Relaxed point defects in V12Al3C8 (P63/mcm)

Each is one defect in a periodic cell, named by the atoms that it adds and removes. Nearby atoms may have rearranged, and its site needn't be the most stable one. Unless it was free, the lattice is the bulk crystal's, which may come from another functional.

One C vacancy (Al18C47V72), relaxed in r2SCAN:
137
Lattice="-7.552 -4.3601 0 7.552 -4.3601 0 0 0 22.5972" pbc="T T T"
C -2.492 -7.252 0
C 2.492 -7.252 0
C 0 -2.936 0
C -2.517 -1.453 -0.002
C 2.517 -1.453 0.002
V -0.894 -7.232 1.247
V -3.393 -5.9 1.216
V 1.675 -5.878 1.247
V 4.294 -4.355 1.217
V -5.781 -4.349 1.216
V -0.781 -4.33 1.247
V -3.411 -2.824 1.217
V 1.622 -2.832 1.216
V -0.884 -1.542 1.217
C 0.837 -7.259 2.388
C -1.671 -5.815 2.388
C 3.339 -5.818 2.392
C -4.199 -4.36 2.4
C 0.834 -4.366 2.388
C 5.879 -4.343 2.392
C -1.666 -2.92 2.392
C 3.358 -2.904 2.4
C 0.841 -1.457 2.4
V -2.524 -4.362 3.446
V 2.519 -4.353 3.446
V 0.005 -0.005 3.446
V -2.517 -7.265 3.521
V 0 -5.813 3.499
V -5.036 -2.908 3.521
V 0.001 -2.908 3.521
V -2.517 -1.453 3.501
V 2.517 -1.453 3.517
Al -0.825 -7.284 5.641
Al -3.346 -5.791 5.643
Al 1.687 -5.793 5.641
Al -5.898 -4.363 5.643
Al -0.861 -4.363 5.641
Al 4.175 -4.366 5.644
Al -3.341 -2.922 5.644
Al 1.693 -2.927 5.643
Al -0.834 -1.433 5.644
V 0 -5.813 7.766
V -2.517 -4.359 7.848
V 2.518 -4.361 7.848
V -5.035 -2.906 7.766
V 0 -2.907 7.766
V 5.035 -2.907 7.766
V -2.517 -1.453 7.771
V 2.517 -1.453 7.766
V -0.001 0 7.848
C 0.839 -7.268 8.888
C -1.679 -5.813 8.888
C 3.355 -5.813 8.89
C -4.195 -4.36 8.888
C 0.84 -4.36 8.888
C 5.875 -4.36 8.89
C -1.678 -2.908 8.89
C 3.356 -2.908 8.888
C 0.839 -1.453 8.888
V -0.894 -7.172 10.065
V -3.411 -5.909 10.064
V 1.623 -5.909 10.065
V -5.764 -4.36 10.064
V -0.729 -4.36 10.065
V 4.305 -4.36 10.066
V -3.412 -2.812 10.066
V 1.623 -2.812 10.064
V -0.894 -1.549 10.066
C 0 -5.813 11.299
C -5.035 -2.907 11.299
C 0 -2.907 11.299
C 5.035 -2.907 11.299
C -2.517 -1.453 11.299
C 2.517 -1.453 11.298
V 0.894 -7.172 12.532
V -1.623 -5.909 12.532
V 3.411 -5.909 12.533
V -4.305 -4.36 12.532
V 0.729 -4.36 12.532
V 5.764 -4.36 12.533
V -1.623 -2.812 12.533
V 3.412 -2.812 12.532
V 0.894 -1.549 12.532
C -0.839 -7.268 13.709
C -3.355 -5.813 13.707
C 1.679 -5.813 13.709
C -5.875 -4.36 13.707
C -0.84 -4.36 13.709
C 4.195 -4.36 13.709
C -3.356 -2.908 13.709
C 1.678 -2.908 13.707
C -0.839 -1.453 13.709
V -2.518 -4.361 14.749
V 2.517 -4.359 14.749
V 0.001 0 14.749
V 0 -5.813 14.831
V -5.035 -2.907 14.831
V 0 -2.907 14.831
V 5.035 -2.906 14.831
V -2.517 -1.453 14.831
V 2.517 -1.453 14.827
Al 0.825 -7.284 16.956
Al -1.687 -5.793 16.956
Al 3.346 -5.791 16.954
Al -4.175 -4.366 16.953
Al 0.861 -4.363 16.956
Al 5.898 -4.363 16.954
Al -1.693 -2.927 16.954
Al 3.341 -2.922 16.953
Al 0.834 -1.433 16.953
V 2.517 -7.265 19.076
V 0 -5.813 19.098
V -0.001 -2.908 19.076
V 5.036 -2.908 19.076
V -2.517 -1.453 19.08
V 2.517 -1.453 19.096
V -2.519 -4.353 19.151
V 2.524 -4.362 19.151
V -0.005 -0.005 19.151
C -0.837 -7.259 20.209
C -3.339 -5.818 20.206
C 1.671 -5.815 20.209
C -0.834 -4.366 20.209
C 4.199 -4.36 20.197
C -5.879 -4.343 20.206
C -3.358 -2.904 20.197
C 1.666 -2.92 20.206
C -0.841 -1.457 20.197
V 0.894 -7.232 21.35
V -1.675 -5.878 21.35
V 3.393 -5.9 21.381
V -4.294 -4.355 21.381
V 0.781 -4.33 21.35
V 5.781 -4.349 21.381
V -1.622 -2.832 21.381
V 3.411 -2.824 21.381
V 0.884 -1.542 21.381
